Relaxed point defects in MgZnO2 (Pmc21)

Each is one defect in a periodic cell, named by the atoms that it adds and removes. Nearby atoms may have rearranged, and its site needn't be the most stable one. Unless it was free, the lattice is the bulk crystal's, which may come from another functional.

One O vacancy (Mg16O31Zn16), relaxed in r2SCAN:
63
Lattice="-6.5297 5.6138 5.153 -6.5297 5.6138 -5.153 -6.5297 -5.6138 -5.153" pbc="T T T"
Zn -11.427 1.932 -8.009
Mg -9.805 -0.945 -7.726
Zn -14.698 1.873 -7.714
O -13.015 0.958 -7.189
O -9.839 0.958 -7.189
Mg -13.042 0.978 -5.199
Mg -9.812 0.978 -5.199
Zn -11.427 3.729 -5.153
Mg -6.574 -4.652 -5.13
Zn -8.162 -1.861 -5.147
Mg -6.519 0.928 -5.139
Zn -14.689 3.741 -5.138
Zn -8.165 3.741 -5.138
O -8.189 -3.743 -4.553
O -6.505 -0.958 -4.553
O -9.795 -0.897 -4.564
O -14.69 1.852 -4.568
O -8.164 1.852 -4.568
O -16.332 4.705 -4.552
O -6.522 4.705 -4.552
O -11.427 1.862 -4.535
O -13.054 4.68 -4.52
O -9.8 4.68 -4.52
Mg -6.526 -0.972 -2.574
Mg -3.269 -0.972 -2.574
Mg -9.794 -0.944 -2.581
Zn -14.696 1.867 -2.577
Zn -11.427 1.87 -2.563
Zn -8.158 1.867 -2.577
Zn -4.897 1.866 -2.566
Mg -6.52 4.669 -2.573
Zn -14.686 7.487 -2.561
Zn -11.427 7.48 -2.565
Mg -13.044 4.637 -2.532
Mg -9.81 4.637 -2.532
O -8.17 -1.86 -1.974
O -4.897 -1.881 -1.971
O -6.531 0.908 -1.972
O -3.264 0.908 -1.972
O -14.705 3.748 -1.984
O -8.149 3.748 -1.984
O -4.897 3.745 -1.981
O -13.059 6.528 -1.964
O -9.795 6.528 -1.964
O -13.059 0.926 -1.94
O -9.795 0.926 -1.94
O -11.427 3.715 -1.889
Mg -6.517 0.941 0.01
Mg -3.277 0.941 0.01
Mg -9.75 0.962 0.023
Zn -4.897 3.748 0.007
Zn -8.163 3.753 0.006
Mg -9.806 6.542 0.014
Zn -11.427 9.351 -0.007
Zn -11.427 3.499 0.131
O -8.136 1.871 0.6
O -4.897 1.869 0.599
O -9.819 4.656 0.6
O -6.529 4.717 0.589
O -11.427 7.481 0.599
Mg -6.53 4.669 2.572
O -8.154 3.754 3.179
O -4.897 3.754 3.16
